Relaxed crystal structures

ThUBe26 (F432), relaxed in r2SCAN:
{"group": "F432", "cell": {"a": 10.291}, "sites": [["Th", "4a", 0, 0, 0], ["U", "4b", 0.5, 0.5, 0.5], ["Be", "8c", 0.25, 0.25, 0.25], ["Be", "96j", 0.0743, 0.1363, 0.2514]]}

ThUC2 (R-3m), relaxed in r2SCAN:
{"group": "R-3m", "cell": {"a": 3.627, "c": 17.72}, "sites": [["Th", "3a", 0, 0, 0], ["U", "3b", 0, 0, 0.5], ["C", "6c", 0, 0, 0.2338]]}

ThUB24 (P4/mmm), relaxed in r2SCAN:
{"group": "P4/mmm", "cell": {"a": 5.329, "c": 7.52}, "sites": [["Th", "1a", 0, 0, 0], ["U", "1d", 0.5, 0.5, 0.5], ["B", "4n", 0.1642, 0.5, 0], ["B", "8r", 0.3322, 0.3322, 0.1728], ["B", "4m", 0.3405, 0, 0.5], ["B", "8r", 0.1706, 0.1706, 0.3345]]}

ThUOs4 (F-43m), relaxed in r2SCAN:
{"group": "F-43m", "cell": {"a": 7.618}, "sites": [["Th", "4a", 0, 0, 0], ["U", "4c", 0.25, 0.25, 0.25], ["Os", "16e", 0.6245, 0.6245, 0.6245]]}

UBe14C8 (P-3m1), relaxed in r2SCAN:
{"group": "P-3m1", "cell": {"a": 3.077, "c": 20.708}, "sites": [["U", "1a", 0, 0, 0], ["C", "2d", "1/3", "2/3", 0.0805], ["C", "2d", "2/3", "1/3", 0.1994], ["C", "2c", 0, 0, 0.3196], ["C", "2d", "1/3", "2/3", 0.4399], ["Be", "2d", "2/3", "1/3", 0.1069], ["Be", "2d", "1/3", "2/3", 0.1693], ["Be", "2c", 0, 0, 0.2291], ["Be", "2d", "2/3", "1/3", 0.2895], ["Be", "2d", "1/3", "2/3", 0.3497], ["Be", "2c", 0, 0, 0.4097], ["Be", "2d", "2/3", "1/3", 0.47]]}

UBeB12 (F-43m), relaxed in r2SCAN:
{"group": "F-43m", "cell": {"a": 7.497}, "sites": [["U", "4a", 0, 0, 0], ["Be", "4c", 0.25, 0.25, 0.25], ["B", "48h", 0.1702, 0.1702, 0.5025]]}

UBe16C9 (R-3m), relaxed in r2SCAN:
{"group": "R-3m", "cell": {"a": 3.074, "c": 69.611}, "sites": [["U", "3a", 0, 0, 0], ["C", "6c", 0, 0, 0.3094], ["C", "6c", 0, 0, 0.3927], ["C", "6c", 0, 0, 0.0951], ["C", "6c", 0, 0, 0.2024], ["C", "3b", 0, 0, 0.5], ["Be", "6c", 0, 0, 0.3652], ["Be", "6c", 0, 0, 0.2829], ["Be", "6c", 0, 0, 0.0682], ["Be", "6c", 0, 0, 0.4195], ["Be", "6c", 0, 0, 0.2293], ["Be", "6c", 0, 0, 0.1219], ["Be", "6c", 0, 0, 0.4732], ["Be", "6c", 0, 0, 0.1756]]}

UBe16C9 (P63/mmc), relaxed in r2SCAN:
{"group": "P6_3/mmc", "cell": {"a": 3.089, "c": 46.34}, "sites": [["U", "2c", "1/3", "2/3", 0.25], ["C", "2a", 0, 0, 0], ["C", "4f", "2/3", "1/3", 0.0537], ["C", "4f", "1/3", "2/3", 0.1074], ["C", "4e", 0, 0, 0.161], ["C", "4f", "2/3", "1/3", 0.2142], ["Be", "4f", "2/3", "1/3", 0.0135], ["Be", "4e", 0, 0, 0.0402], ["Be", "4f", "1/3", "2/3", 0.0671], ["Be", "4f", "2/3", "1/3", 0.0939], ["Be", "4e", 0, 0, 0.1208], ["Be", "4f", "1/3", "2/3", 0.1477], ["Be", "4f", "2/3", "1/3", 0.1744], ["Be", "4e", 0, 0, 0.2019]]}

UBe16C9 (R-3m), relaxed in r2SCAN:
{"group": "R-3m", "cell": {"a": 3.083, "c": 138.989}, "sites": [["U", "6c", 0, 0, 0.3448], ["C", "3a", 0, 0, 0], ["C", "6c", 0, 0, 0.3097], ["C", "6c", 0, 0, 0.0413], ["C", "6c", 0, 0, 0.3926], ["C", "6c", 0, 0, 0.2562], ["C", "6c", 0, 0, 0.095], ["C", "6c", 0, 0, 0.4463], ["C", "6c", 0, 0, 0.2025], ["C", "6c", 0, 0, 0.1488], ["C", "3b", 0, 0, 0.5], ["Be", "6c", 0, 0, 0.0276], ["Be", "6c", 0, 0, 0.2965], ["Be", "6c", 0, 0, 0.3791], ["Be", "6c", 0, 0, 0.0547], ["Be", "6c", 0, 0, 0.2696], ["Be", "6c", 0, 0, 0.406], ["Be", "6c", 0, 0, 0.0816], ["Be", "6c", 0, 0, 0.2428], ["Be", "6c", 0, 0, 0.4329], ["Be", "6c", 0, 0, 0.1085], ["Be", "6c", 0, 0, 0.2159], ["Be", "6c", 0, 0, 0.4597], ["Be", "6c", 0, 0, 0.1353], ["Be", "6c", 0, 0, 0.1891], ["Be", "6c", 0, 0, 0.4866], ["Be", "6c", 0, 0, 0.1622]]}
